Relaxed point defects in In3GeCaN5 (C2221)

Each is one defect in a periodic cell, named by the atoms that it adds and removes. Nearby atoms may have rearranged, and its site needn't be the most stable one. Unless it was free, the lattice is the bulk crystal's, which may come from another functional.

Ca in place of one Ge atom (Ca9Ge7In24N40, charge -2), relaxed in r2SCAN:
80
Lattice="10.2881 0 0 5.1441 0 10.2671 -2.572 -11.2014 0" pbc="T T T"
N 3.88 -6.587 0.019
N 1.296 -0.116 0.01
N 1.073 -8.868 0.163
N -1.058 -6.676 0.215
In 7.788 -10.019 1.214
In 2.534 -5.559 1.226
Ca 5.153 -7.94 1.286
Ge -0.005 -7.8 1.278
In 7.759 -5.546 1.334
Ca 5.175 -3.593 1.303
Ca -0.032 -3.405 1.26
In 2.598 -1.264 1.285
In 7.69 -1.084 1.28
In 2.498 -10.007 1.353
N 1.059 -6.692 2.34
N 9.201 -8.861 2.397
N 6.414 -6.565 2.546
N 6.491 -11.154 2.565
N 3.857 -0.1 2.576
N 3.745 -9.039 2.714
N 1.442 -2.4 2.721
N 6.601 -2.338 2.698
N 3.638 -4.515 2.79
N 8.848 -4.344 2.79
In 0.039 -10.039 3.832
In 10.241 -5.595 3.828
Ge 2.552 -3.429 3.838
In 10.297 -1.197 3.815
In 5.057 -10.113 3.924
Ca 7.706 -7.847 3.861
Ca 2.555 -7.579 3.892
In 5.209 -5.548 3.905
Ge 7.729 -3.313 3.865
In 5.126 -1.255 3.859
N 1.472 -4.51 4.915
N 6.637 -4.32 4.997
N 3.652 -2.41 4.967
N 8.854 -2.291 4.98
N 8.949 -11.189 5.107
N 6.337 -0.108 5.218
N 6.22 -8.893 5.321
N 1.119 -8.818 5.273
N 9.162 -6.736 5.316
N 4.107 -6.673 5.395
In 2.568 -9.975 6.409
In 7.719 -9.996 6.419
Ge 5.154 -7.815 6.44
Ge 10.281 -7.799 6.394
In 2.585 -5.551 6.426
In 7.707 -5.56 6.405
Ca 10.296 -3.456 6.377
In 12.837 -1.19 6.367
Ca 5.138 -3.384 6.452
In 7.737 -1.174 6.458
N 11.343 -6.674 7.444
N 9.207 -8.872 7.506
N 6.267 -6.74 7.509
N 4.03 -8.842 7.556
N 3.927 -0.097 7.597
N 9.077 -0.001 7.73
N 8.793 -4.37 7.828
N 11.739 -2.368 7.835
N 3.679 -4.445 7.915
N 6.619 -2.328 7.878
In 10.357 -10.1 8.9
Ca 12.883 -7.604 8.943
In 10.229 -5.56 8.941
In 5.113 -10.065 9
Ca 7.719 -7.846 8.975
In 5.184 -5.584 8.983
Ge 7.726 -3.364 8.976
Ge 12.856 -3.374 8.983
In 5.136 -1.214 8.978
In 10.304 -1.233 9.008
N 11.801 -4.498 10.027
N 11.692 -9.058 10.109
N 6.579 -4.359 10.051
N 8.893 -2.43 10.131
N 13.928 -2.304 10.107
N 8.924 -11.142 10.249

Ca in place of one Ge atom (Ca9Ge7In24N40, charge -1, atomic moments summing to 0.7 μB), loosely relaxed in r2SCAN:
80
Lattice="10.2881 0 0 5.1441 0 10.2671 -2.572 -11.2014 0" pbc="T T T"
N 1.298 -0.104 0.001
N 3.919 -6.552 0.053
N 1.081 -8.856 0.157
N -1.057 -6.676 0.212
In 7.799 -10.021 1.219
In 2.479 -10.027 1.334
Ca 5.141 -8 1.296
Ge -0.003 -7.797 1.277
In 2.527 -5.54 1.255
In 7.761 -5.538 1.309
Ca 5.176 -3.568 1.302
Ca -0.031 -3.429 1.263
In 2.591 -1.26 1.281
In 7.696 -1.092 1.281
N 1.062 -6.694 2.343
N 9.196 -8.849 2.4
N 6.37 -6.537 2.511
N 6.491 -11.149 2.562
N 3.853 -0.095 2.581
N 3.73 -9.072 2.729
N 1.436 -2.396 2.717
N 6.604 -2.338 2.703
N 3.64 -4.494 2.788
N 8.833 -4.37 2.792
In 0.025 -10.037 3.836
Ca 7.693 -7.816 3.844
In 10.242 -5.601 3.834
Ge 2.545 -3.418 3.842
In 10.294 -1.197 3.816
In 5.078 -10.134 3.941
Ca 2.54 -7.583 3.909
In 5.182 -5.529 3.914
Ge 7.725 -3.318 3.865
In 5.123 -1.258 3.86
N 1.471 -4.509 4.913
N 6.637 -4.34 4.991
N 3.651 -2.407 4.969
N 8.853 -2.3 4.979
N 8.944 -11.188 5.11
N 6.336 -0.108 5.216
N 6.227 -8.881 5.307
N 1.114 -8.827 5.277
N 9.16 -6.746 5.313
N 4.103 -6.675 5.391
In 2.566 -9.977 6.411
In 7.72 -9.986 6.418
Ge 5.155 -7.816 6.434
Ge 10.279 -7.803 6.396
In 7.706 -5.574 6.404
In 2.586 -5.546 6.426
Ca 10.296 -3.459 6.38
In 12.836 -1.187 6.368
Ca 5.138 -3.386 6.45
In 7.742 -1.175 6.458
N 11.347 -6.678 7.441
N 9.202 -8.863 7.519
N 4.033 -8.844 7.547
N 6.268 -6.748 7.509
N 3.931 -0.098 7.605
N 6.508 -11.2 7.724
N 8.793 -4.396 7.839
N 11.741 -2.367 7.837
N 3.68 -4.445 7.915
N 6.623 -2.337 7.876
In 10.35 -10.11 8.892
Ca 12.895 -7.608 8.931
In 10.266 -5.544 8.929
In 5.122 -10.058 8.99
Ca 7.728 -7.817 8.983
In 5.181 -5.588 8.974
Ge 7.732 -3.367 8.977
Ge 12.864 -3.366 8.981
In 5.142 -1.22 8.979
In 10.305 -1.229 9.003
N 11.803 -4.483 10.031
N 6.593 -4.381 10.047
N 11.685 -9.055 10.114
N 8.89 -2.422 10.128
N 13.939 -2.31 10.113
N 8.931 -11.143 10.253

Ca in place of one In atom (Ca9Ge8In23N40, charge -1), loosely relaxed in r2SCAN:
80
Lattice="10.2881 0 0 5.1441 0 10.2671 -2.572 -11.2014 0" pbc="T T T"
N 1.227 0 -0.001
N 1.08 -8.82 0.144
N 6.262 -8.844 0.146
N -1.091 -6.704 0.218
N 4.061 -6.741 0.204
In 2.547 -9.964 1.259
In 7.739 -9.959 1.307
Ge -0.002 -7.791 1.283
Ge 5.145 -7.829 1.281
In 2.58 -5.588 1.271
In 7.706 -5.574 1.289
Ca -0.004 -3.488 1.285
Ca 5.144 -3.483 1.281
In 2.572 -1.159 1.28
Ca 7.712 -1.074 1.286
N 1.097 -6.714 2.35
N 4.032 -8.851 2.411
N 9.198 -8.809 2.426
N 6.227 -6.736 2.354
N 1.342 -11.2 2.566
N 6.6 -11.09 2.692
N 1.463 -2.361 2.72
N 3.654 -4.482 2.777
N 8.786 -4.469 2.786
N 6.536 -2.432 2.785
In 0 -10.045 3.849
Ca 2.577 -7.727 3.834
Ca 7.707 -7.734 3.849
In 10.278 -5.606 3.837
In 5.162 -10.027 3.872
In 5.146 -5.611 3.852
Ge 2.568 -3.39 3.85
Ge 7.683 -3.401 3.874
In 5.134 -1.242 3.857
In 10.301 -1.217 3.884
N 1.478 -4.48 4.914
N 6.633 -4.524 4.96
N 3.674 -2.378 4.996
N 8.826 -2.381 4.994
N 3.787 -11.188 5.13
N 8.975 -11.2 5.165
N 1.12 -8.831 5.268
N 6.254 -8.813 5.307
N 4.057 -6.745 5.334
N 9.205 -6.731 5.327
In 2.57 -9.964 6.416
In 7.715 -9.97 6.412
Ge 5.139 -7.808 6.435
Ge 10.292 -7.812 6.397
In 2.563 -5.61 6.393
In 7.724 -5.622 6.436
Ca 5.145 -3.493 6.419
Ca 10.286 -3.494 6.415
In 7.705 -1.159 6.394
In 12.871 -1.166 6.435
N 9.177 -8.816 7.522
N 6.235 -6.745 7.517
N 11.373 -6.738 7.482
N 4.019 -8.827 7.56
N 1.358 -11.195 7.699
N 6.458 -11.195 7.665
N 6.617 -2.37 7.833
N 11.748 -2.384 7.837
N 3.651 -4.52 7.874
N 8.808 -4.483 7.911
In 10.275 -1.213 8.945
In 5.135 -10.046 8.979
In 10.277 -10.027 8.955
Ca 7.721 -7.761 8.993
Ca 12.859 -7.705 8.994
In 5.146 -5.601 8.987
In 10.292 -5.615 8.981
Ge 7.723 -3.385 8.976
Ge 12.887 -3.403 8.963
In 5.149 -1.246 8.978
N 11.778 -4.478 10.043
N 8.835 -11.086 10.135
N 6.639 -4.469 10.054
N 8.829 -2.358 10.106
N 14.032 -2.433 10.052

Ge in place of one N atom (Ca8Ge9In24N39, charge +1), loosely relaxed in r2SCAN:
80
Lattice="10.2881 0 0 5.1441 0 10.2671 -2.572 -11.2014 0" pbc="T T T"
N 6.347 -0.01 0.004
N 6.007 -8.689 0.077
N 1.35 -8.639 0.061
N -1.107 -6.78 0.13
N 4.111 -6.436 0.32
Ge -0.962 -10.723 0.469
Ge 0.052 -7.823 1.131
In 7.089 -10.018 1.246
In 2.607 -9.937 1.274
Ge 5.065 -7.661 1.334
In 2.458 -5.555 1.346
In 7.776 -5.598 1.252
Ca 5.146 -3.792 1.289
Ca -0.005 -3.392 1.271
In 7.568 -1.268 1.29
In 2.825 -1.456 1.497
N -1.054 -9.243 1.965
N 3.998 -8.753 2.448
N 0.969 -6.781 2.372
N 6.309 -6.726 2.394
N 4.089 -0.041 2.616
N 8.817 -4.438 2.75
N 6.528 -2.492 2.703
N 8.849 -0.086 2.668
N 1.463 -2.468 2.824
N 3.598 -4.531 2.864
Ca 7.82 -7.925 3.707
In 0.085 -10.145 3.777
In 10.274 -1.233 3.84
In 5.029 -10.013 3.911
Ca 2.53 -7.627 3.868
In 5.192 -5.596 3.89
In 10.246 -5.579 3.859
Ge 7.717 -3.393 3.85
In 5.194 -1.318 3.91
Ge 2.554 -3.462 3.977
N 11.731 -4.544 5.009
N 6.629 -4.422 4.961
N 3.681 -2.387 5.047
N 8.811 -2.356 4.986
N 8.965 -11.18 5.057
N 1.086 -8.864 5.223
N 6.286 -8.805 5.202
N 6.362 -0.048 5.196
N 9.16 -6.806 5.259
N 4.068 -6.693 5.315
In 7.75 -9.939 6.341
Ge 5.171 -7.77 6.332
In 7.715 -5.632 6.347
In 2.562 -9.961 6.389
Ge 10.279 -7.83 6.368
Ca 10.26 -3.453 6.436
In 12.842 -1.14 6.416
In 2.599 -5.617 6.459
Ca 5.205 -3.398 6.488
In 7.743 -1.143 6.459
N 4.063 -8.794 7.426
N 9.131 -8.789 7.508
N 11.385 -6.794 7.478
N 6.246 -6.746 7.464
N 9.175 -0.009 7.629
N 11.588 -11.12 7.703
N 11.747 -2.35 7.845
N 8.758 -4.517 7.893
N 3.694 -4.436 7.876
N 6.623 -2.228 8.009
In 5.424 -9.794 8.752
In 10.147 -10.026 8.932
In 5.126 -5.626 8.937
In 10.359 -5.572 8.935
Ge 12.885 -3.37 8.95
Ca 12.856 -7.884 8.973
Ca 7.874 -7.446 8.958
Ge 7.717 -3.421 9.026
In 10.273 -1.26 9.017
In 5.054 -1.121 9.033
N 11.853 -4.493 10.013
N 6.574 -4.485 10.061
N 13.936 -2.33 10.118
N 8.937 -2.536 10.156

Ge in place of one N atom (Ca8Ge9In24N39, charge +3), loosely relaxed in r2SCAN:
80
Lattice="10.2881 0 0 5.1441 0 10.2671 -2.572 -11.2014 0" pbc="T T T"
N 3.84 -11.186 0.048
N 6.219 -8.774 0.185
N 1.233 -8.661 0.162
N -1.116 -6.744 0.205
N 4.116 -6.592 0.302
In 7.648 -10.125 1.159
Ca 5.132 -3.526 1.239
In 2.588 -9.936 1.27
Ge -0.033 -7.797 1.295
Ge 5.14 -7.753 1.342
In 7.69 -5.612 1.309
Ca -0.036 -3.558 1.301
In 2.544 -5.623 1.375
In 7.694 -1.201 1.358
In 2.64 -1.227 1.593
N 9.162 -8.98 2.28
N 3.991 -8.788 2.423
N 1.019 -6.731 2.403
N 6.234 -6.707 2.44
N 1.382 -11.152 2.598
N 6.427 -11.193 2.607
N 6.546 -2.419 2.72
N 8.75 -4.493 2.809
N 3.636 -4.406 2.772
N 1.392 -2.405 2.764
In 5.076 -10.017 3.818
Ca 7.697 -7.869 3.782
In -0.031 -10.011 3.855
Ca 2.519 -7.725 3.882
In 10.223 -5.625 3.886
In 5.132 -5.529 3.878
Ge 2.542 -3.419 3.907
Ge 7.669 -3.415 3.866
In 5.13 -1.272 3.859
In 10.243 -1.203 3.856
N 1.448 -4.502 4.938
N 6.545 -4.365 5.034
N 3.655 -2.361 5
N 8.828 -2.404 4.961
N 3.727 -11.19 5.126
N 8.91 -11.183 5.129
N 1.061 -8.853 5.304
N 6.206 -8.899 5.289
N 9.117 -6.798 5.313
N 4.034 -6.702 5.293
In 7.751 -1.095 6.199
Ge 5.094 -7.795 6.324
In 2.498 -9.999 6.439
In 7.735 -9.917 6.407
Ge 10.247 -7.806 6.415
In 7.624 -5.666 6.358
In 2.589 -5.573 6.412
Ca 10.243 -3.537 6.425
In 12.832 -1.139 6.386
Ca 5.168 -3.225 6.556
N 3.944 -8.777 7.481
N 6.202 -6.869 7.508
N 11.345 -6.702 7.453
N 9.132 -8.803 7.587
N 11.553 -11.193 7.73
N 9.089 -0.138 7.707
N 11.813 -2.469 7.787
N 8.735 -4.568 7.9
N 3.727 -4.475 7.88
N 6.733 -2.066 8.099
In 5.349 -9.466 8.83
In 10.607 -1.233 8.944
In 10.263 -9.945 9.021
Ca 12.789 -7.692 8.992
Ca 7.842 -7.481 9.008
In 5.115 -5.685 8.961
In 10.325 -5.611 8.981
Ge 7.692 -3.553 9.006
Ge 12.907 -3.454 8.98
Ge 7.801 -0.806 9.105
In 4.904 -0.97 9.305
N 11.79 -4.498 10.04
N 8.771 -2.246 10.024
N 6.605 -4.556 10.071
N 13.911 -2.429 10.176

Ge in place of one N atom (Ca8Ge9In24N39, charge +5), loosely relaxed in r2SCAN:
80
Lattice="10.2881 0 0 5.1441 0 10.2671 -2.572 -11.2014 0" pbc="T T T"
N 3.886 -11.181 0.056
N -1.258 -10.734 0.12
N 6.154 -8.735 0.154
N -0.906 -7.11 0.207
N 4.033 -6.618 0.2
Ge -0.37 -9.028 0.627
In 7.58 -5.751 1.15
In 2.554 -5.511 1.215
In 2.661 -10.008 1.338
Ge 5.037 -7.74 1.303
Ca 5.062 -3.563 1.3
In 7.73 -1.165 1.305
In 2.593 -1.089 1.329
In 7.369 -9.938 1.365
Ca -0.006 -3.469 1.355
Ge -0.006 -6.783 1.904
N 9.44 -8.672 2.407
N 6.192 -6.752 2.383
N 3.926 -8.709 2.477
N 9.242 -5.329 2.457
N 1.352 -11.153 2.582
N 6.543 -2.388 2.664
N 1.491 -2.344 2.714
N 8.98 -0.004 2.693
N 3.528 -4.579 2.854
In 10.357 -1.192 3.827
In 0.086 -10.023 3.92
In 5.092 -9.913 3.897
Ca 7.814 -7.585 3.854
Ca 2.471 -7.467 3.863
In 5.092 -5.667 3.875
Ge 2.569 -3.344 3.907
In 5.086 -1.188 3.859
Ge 7.432 -3.252 3.967
In 9.998 -5.02 4.399
N 8.947 -2.657 4.784
N 6.647 -4.567 4.907
N 3.744 -2.38 5.014
N 11.781 -4.278 5.129
N 6.411 -0.04 5.089
N 11.599 -0.026 5.116
N 6.322 -8.774 5.249
N 1.145 -8.744 5.274
N 4.029 -6.714 5.397
N 9.198 -6.659 5.454
In 7.792 -9.965 6.324
In 2.612 -9.939 6.332
In 7.694 -1.252 6.305
Ge 5.191 -7.792 6.397
Ge 10.313 -7.777 6.46
In 2.573 -5.54 6.522
Ca 5.154 -3.513 6.483
In 12.959 -1.122 6.458
In 7.737 -5.566 6.56
Ca 10.322 -3.071 6.641
N 9.275 -0.315 7.431
N 4.128 -8.913 7.474
N 9.184 -8.839 7.53
N 6.259 -6.742 7.517
N 11.414 -6.738 7.552
N 1.413 -11.084 7.711
N 8.831 -4.33 7.932
N 6.602 -2.248 7.9
N 3.712 -4.482 8.01
N 11.924 -2.25 7.99
In 5.342 -10.301 8.521
Ca 12.874 -7.898 8.898
In 10.31 -5.557 8.946
In 10.265 -10.024 8.962
Ca 7.74 -7.774 8.998
In 5.17 -5.678 8.988
Ge 7.702 -3.308 9.021
In 5.146 -1.104 9.001
Ge 12.973 -3.338 9.064
In 10.378 -1.213 9.107
N 6.398 -9.27 10.139
N 6.564 -4.418 10.062
N 11.809 -4.417 10.085
N 8.799 -2.281 10.163
N 14.087 -2.291 10.2

Ge in place of one N atom (Ca8Ge9In24N39, charge -1), relaxed in r2SCAN:
80
Lattice="10.2881 0 0 5.1441 0 10.2671 -2.572 -11.2014 0" pbc="T T T"
N 1.193 -8.731 0.147
N 6.114 -8.794 0.176
N -1.094 -6.766 0.183
N 4.01 -6.649 0.246
In 7.751 -5.593 1.243
Ca 0.023 -3.291 1.231
In 2.568 -9.946 1.294
Ge 0.012 -7.794 1.285
Ge 5.063 -7.761 1.302
In 2.523 -5.528 1.291
Ca 5.187 -3.549 1.278
In 7.699 -1.132 1.27
In 2.738 -1.295 1.442
In 7.545 -9.788 1.478
N 6.244 -6.724 2.325
N 1.09 -6.703 2.356
N 3.992 -8.791 2.466
N 9.178 -8.704 2.507
N 1.438 -11.19 2.649
N 6.389 -11.185 2.651
N 8.854 -4.44 2.704
N 6.613 -2.375 2.709
N 3.662 -4.454 2.778
N 1.486 -2.432 2.823
In 0.017 -10.012 3.828
In 5.154 -5.606 3.79
In 10.307 -5.57 3.821
Ge 7.751 -3.396 3.81
In 10.283 -1.216 3.837
In 5.093 -10.002 3.908
Ca 2.551 -7.653 3.875
Ca 7.736 -7.565 3.901
Ge 2.595 -3.436 3.926
In 5.194 -1.252 3.907
N 6.699 -4.545 4.843
N 1.519 -4.543 4.974
N 3.722 -2.397 5.024
N 8.85 -2.396 4.969
N 8.954 -11.181 5.072
N 6.29 -8.777 5.25
N 6.392 -0.015 5.191
N 1.13 -8.829 5.282
N 4.09 -6.649 5.316
N 9.277 -6.661 5.383
Ca 5.15 -3.667 6.347
In 2.576 -9.978 6.43
In 7.752 -9.948 6.355
Ge 10.316 -7.82 6.426
Ge 5.172 -7.744 6.365
In 7.746 -5.563 6.422
Ca 10.276 -3.537 6.407
In 7.732 -1.203 6.422
In 12.81 -1.182 6.362
In 2.57 -5.658 6.478
N 4.07 -8.765 7.454
N 9.165 -8.816 7.541
N 6.229 -6.665 7.474
N 11.428 -6.83 7.562
N 3.818 -0.004 7.614
N 9.141 -0.018 7.606
N 6.609 -2.525 7.731
N 11.701 -2.384 7.81
N 3.639 -4.465 7.906
N 8.823 -4.52 7.933
In 5.312 -9.913 8.834
In 4.979 -1.418 8.771
In 10.261 -10.056 8.978
Ca 12.895 -7.918 9.047
Ca 7.746 -7.631 8.97
In 10.305 -5.67 8.992
In 5.109 -5.601 8.995
Ge 7.719 -3.419 8.977
Ge 12.781 -3.425 8.956
In 10.269 -1.243 8.977
N 11.756 -4.534 10.036
N 6.583 -4.443 10.057
N 8.891 -2.47 10.113
N 13.843 -2.405 10.081
N 8.906 -11.197 10.264
Ge 6.332 -0.012 10.263

Ge in place of one N atom (Ca8Ge9In24N39, charge +2, atomic moments summing to 0.6 μB), loosely relaxed in r2SCAN:
80
Lattice="10.2881 0 0 5.1441 0 10.2671 -2.572 -11.2014 0" pbc="T T T"
N 3.831 -11.184 0.035
N 6.203 -8.768 0.183
N 1.193 -8.693 0.153
N -1.117 -6.741 0.206
N 4.089 -6.617 0.284
In 7.66 -10.117 1.133
Ca 5.121 -3.487 1.246
In 2.558 -9.961 1.276
Ge -0.034 -7.798 1.294
Ge 5.125 -7.758 1.337
In 7.692 -5.598 1.31
Ca -0.009 -3.512 1.294
In 7.695 -1.182 1.347
In 2.546 -5.615 1.366
In 2.491 -1.126 1.575
N 9.156 -8.971 2.284
N 3.98 -8.801 2.42
N 1.023 -6.729 2.393
N 6.232 -6.709 2.429
N 1.378 -11.173 2.625
N 6.44 -11.183 2.6
N 6.559 -2.399 2.722
N 8.764 -4.471 2.796
N 3.643 -4.418 2.774
N 1.397 -2.433 2.824
In 5.074 -10.023 3.823
Ca 7.69 -7.882 3.781
In -0.022 -10.009 3.855
Ca 2.527 -7.706 3.876
In 10.232 -5.615 3.875
In 5.142 -5.525 3.873
Ge 2.553 -3.432 3.922
Ge 7.679 -3.398 3.863
In 5.126 -1.272 3.867
In 10.246 -1.202 3.864
N 1.469 -4.536 4.951
N 6.557 -4.359 5.022
N 3.679 -2.388 5.02
N 8.827 -2.395 4.974
N 3.739 -11.198 5.144
N 8.912 -11.174 5.129
N 6.208 -8.901 5.295
N 1.068 -8.836 5.293
N 9.122 -6.801 5.29
N 4.052 -6.698 5.288
In 7.76 -1.095 6.243
Ge 5.113 -7.784 6.334
In 7.639 -5.665 6.341
In 2.508 -9.979 6.433
In 7.718 -9.939 6.429
Ge 10.246 -7.803 6.407
In 2.603 -5.593 6.427
Ca 10.264 -3.538 6.419
In 12.841 -1.14 6.373
Ca 5.185 -3.243 6.573
N 3.933 -8.724 7.471
N 6.214 -6.822 7.49
N 11.337 -6.704 7.457
N 9.13 -8.799 7.573
N 11.539 -11.173 7.701
N 9.107 -0.148 7.716
N 11.837 -2.473 7.772
N 8.746 -4.582 7.867
N 3.732 -4.485 7.895
N 6.733 -2.075 8.125
In 5.195 -9.553 8.898
In 10.606 -1.259 8.93
In 10.256 -9.942 9.013
Ca 12.776 -7.68 9.002
Ca 7.802 -7.538 9.003
In 5.13 -5.685 8.971
In 10.309 -5.613 8.985
Ge 7.728 -3.565 8.994
Ge 12.913 -3.449 8.981
Ge 7.805 -0.848 9.179
In 4.91 -0.928 9.282
N 11.784 -4.489 10.043
N 8.857 -2.31 9.96
N 6.62 -4.546 10.068
N 13.92 -2.404 10.163

Ge in place of one N atom (Ca8Ge9In24N39, charge +4, atomic moments summing to 0.7 μB), loosely relaxed in r2SCAN:
80
Lattice="10.2881 0 0 5.1441 0 10.2671 -2.572 -11.2014 0" pbc="T T T"
N 3.835 -11.193 0.045
N 6.219 -8.783 0.165
N 1.224 -8.69 0.167
N -1.113 -6.758 0.202
N 4.125 -6.597 0.303
In 7.614 -10.011 1.245
Ca 5.144 -3.508 1.234
In 2.592 -9.943 1.273
Ge -0.021 -7.795 1.294
Ge 5.141 -7.755 1.341
In 7.703 -5.615 1.311
Ca -0.024 -3.562 1.308
In 2.553 -5.621 1.38
In 7.689 -1.198 1.352
In 2.686 -1.257 1.625
N 9.172 -8.97 2.3
N 4.004 -8.8 2.417
N 1.032 -6.738 2.402
N 6.249 -6.723 2.431
N 1.391 -11.145 2.615
N 9.021 -0.005 2.586
N 6.561 -2.416 2.723
N 8.764 -4.497 2.809
N 3.647 -4.387 2.759
N 1.394 -2.402 2.767
In 5.086 -10.018 3.815
Ca 7.712 -7.833 3.815
In -0.029 -10.02 3.875
Ca 2.526 -7.737 3.879
In 10.237 -5.628 3.887
In 5.14 -5.529 3.852
Ge 2.548 -3.42 3.907
Ge 7.684 -3.419 3.865
In 5.144 -1.272 3.864
In 10.251 -1.211 3.866
N 1.458 -4.502 4.935
N 6.564 -4.388 5.016
N 3.66 -2.357 4.997
N 8.833 -2.4 4.971
N 3.74 -11.184 5.121
N 8.895 -11.183 5.151
N 6.207 -8.9 5.287
N 1.056 -8.847 5.307
N 9.131 -6.783 5.328
N 4.039 -6.686 5.276
In 7.746 -1.097 6.206
Ge 5.088 -7.783 6.306
In 2.504 -9.987 6.418
In 7.727 -9.902 6.415
Ge 10.25 -7.801 6.424
In 7.629 -5.669 6.369
In 2.591 -5.578 6.407
Ca 10.248 -3.554 6.428
In 12.824 -1.152 6.383
Ca 5.168 -3.282 6.516
N 3.931 -8.76 7.46
N 6.195 -6.88 7.51
N 11.345 -6.693 7.456
N 9.128 -8.8 7.595
N 11.554 -11.173 7.711
N 11.797 -2.449 7.8
N 8.995 -0.095 7.79
N 8.741 -4.573 7.91
N 3.72 -4.47 7.882
N 6.717 -2.108 8.069
In 5.358 -9.412 8.795
In 10.25 -9.957 9.015
Ca 12.789 -7.682 8.979
Ca 7.84 -7.472 9.017
In 5.108 -5.684 8.962
In 10.333 -5.608 8.988
Ge 7.686 -3.573 9.007
Ge 12.897 -3.449 8.974
In 10.562 -1.225 8.95
Ge 7.709 -0.828 9.126
In 4.881 -1.074 9.165
N 11.801 -4.491 10.049
N 8.74 -2.226 10.024
N 6.604 -4.569 10.076
N 13.922 -2.422 10.182

Ge in place of one Ca atom (Ca7Ge9In24N40, charge +2), loosely relaxed in r2SCAN:
80
Lattice="10.2881 0 0 5.1441 0 10.2671 -2.572 -11.2014 0" pbc="T T T"
N 6.361 -4.295 0.043
N 1.245 -0.025 0.008
N 6.267 -8.87 0.14
N 1.069 -8.827 0.134
N 3.889 -2.463 0.066
N 4.05 -6.808 0.192
N -1.129 -6.71 0.23
In 7.663 -1.099 1.247
In 7.717 -9.985 1.294
In 2.547 -9.938 1.274
Ge 5.146 -7.87 1.281
Ge -0.022 -7.811 1.287
In 2.615 -5.631 1.259
In 7.654 -5.618 1.306
Ca -0.012 -3.474 1.282
Ge 5.129 -3.386 1.28
In 2.593 -1.108 1.319
N 1.108 -6.727 2.342
N 4.027 -8.862 2.423
N 9.165 -8.832 2.43
N 6.227 -6.796 2.371
N 3.898 -4.297 2.522
N 6.371 -2.468 2.5
N 1.336 -11.151 2.591
N 9.026 -0.031 2.557
N 8.759 -4.478 2.744
N 1.482 -2.355 2.688
In 5.15 -5.626 3.812
In 10.293 -5.606 3.805
Ge 7.644 -3.438 3.797
Ge 2.641 -3.327 3.78
In 5.111 -1.202 3.844
In 10.271 -1.239 3.83
In -0.026 -10.027 3.879
In 5.145 -10.041 3.862
Ca 2.55 -7.772 3.863
Ca 7.728 -7.724 3.887
N 1.603 -4.507 4.785
N 6.563 -4.444 4.917
N 8.745 -2.381 4.894
N 3.719 -2.388 4.986
N 6.372 -0.038 5.121
N 11.493 -0.035 5.138
N 1.087 -8.83 5.314
N 6.249 -8.836 5.298
N 4.042 -6.698 5.315
N 9.223 -6.649 5.355
Ca 10.297 -3.529 6.327
In 2.562 -9.995 6.41
In 7.698 -9.996 6.425
Ge 5.132 -7.79 6.404
Ge 10.275 -7.781 6.432
In 2.562 -5.585 6.416
In 7.701 -5.55 6.415
In 7.702 -1.198 6.415
In 12.846 -1.181 6.415
Ca 5.108 -3.518 6.506
N 4.025 -8.835 7.521
N 9.157 -8.826 7.533
N 6.189 -6.66 7.478
N 11.366 -6.689 7.518
N 3.914 -0.038 7.696
N 9.034 -0.041 7.71
N 11.69 -2.395 7.841
N 8.836 -4.445 7.913
N 6.663 -2.38 7.942
N 3.52 -4.506 8.047
In 5.122 -10.042 8.964
In 10.283 -10.025 8.954
Ca 7.673 -7.736 8.955
Ca 12.864 -7.749 8.972
In 5.117 -5.607 9.026
In 10.251 -5.623 9.019
Ge 7.761 -3.441 9.04
In 5.136 -1.236 9.01
In 10.297 -1.21 8.983
Ge 12.766 -3.328 9.054
N 6.651 -4.486 10.092
N 13.921 -2.351 10.147
N 8.916 -11.152 10.237

Ge in place of one In atom (Ca8Ge9In23N40, charge +1), relaxed in r2SCAN:
80
Lattice="10.2881 0 0 5.1441 0 10.2671 -2.572 -11.2014 0" pbc="T T T"
N 3.813 -11.177 0.001
N -1.509 -11.095 0.105
N 1.08 -8.858 0.14
N 4.121 -6.833 0.195
N -1.112 -6.714 0.193
N 6.423 -8.984 0.292
Ge -0.067 -7.851 1.237
In 2.573 -9.958 1.28
Ge 7.719 -10.011 1.283
Ge 5.212 -7.859 1.326
In 2.585 -5.678 1.276
In 7.707 -5.558 1.284
Ca 0.017 -3.513 1.269
Ca 5.123 -3.439 1.297
In 2.538 -1.117 1.302
In 7.748 -1.127 1.261
N 9.012 -8.974 2.272
N 4.062 -8.862 2.422
N 1.032 -6.822 2.357
N 6.26 -6.73 2.375
N 6.652 -11.094 2.454
N 1.334 -11.173 2.561
N 1.461 -2.369 2.702
N 6.636 -2.308 2.698
N 3.646 -4.517 2.76
N 8.808 -4.455 2.777
In -0.033 -10.054 3.828
In 5.178 -10.043 3.845
Ca 7.717 -7.759 3.847
In 10.278 -5.623 3.847
Ge 2.569 -3.407 3.833
Ge 7.727 -3.354 3.841
In 5.143 -1.21 3.841
In 10.319 -1.215 3.83
Ca 2.579 -7.737 3.852
In 5.156 -5.606 3.861
N 1.477 -4.484 4.913
N 6.632 -4.427 4.923
N 3.683 -2.369 4.957
N 8.835 -2.305 4.958
N 3.814 -11.192 5.113
N 8.936 -11.194 5.137
N 6.267 -8.85 5.289
N 1.082 -8.844 5.251
N 4.061 -6.734 5.341
N 9.189 -6.747 5.34
In 2.568 -9.964 6.387
In 7.721 -9.974 6.443
Ge 5.147 -7.818 6.412
Ge 10.285 -7.822 6.416
In 2.572 -5.594 6.417
In 7.716 -5.578 6.409
Ca 5.142 -3.45 6.428
Ca 10.292 -3.451 6.404
In 12.86 -1.16 6.403
In 7.714 -1.141 6.425
N 4.017 -8.833 7.54
N 11.381 -6.751 7.495
N 6.241 -6.737 7.48
N 9.206 -8.853 7.575
N 1.357 -11.2 7.678
N 6.468 -11.185 7.727
N 3.653 -4.464 7.909
N 8.812 -4.447 7.908
N 6.601 -2.329 7.89
N 11.747 -2.343 7.854
In 10.324 -10.063 8.995
In 5.103 -10.032 8.984
Ca 7.713 -7.747 8.976
Ca 12.855 -7.749 8.994
In 5.143 -5.617 8.965
In 10.289 -5.61 8.979
Ge 7.717 -3.383 9.001
Ge 12.851 -3.381 8.984
In 5.114 -1.214 8.995
In 10.284 -1.213 8.994
N 6.661 -4.527 10.056
N 11.747 -4.445 10.066
N 13.975 -2.369 10.123
N 8.791 -2.31 10.135
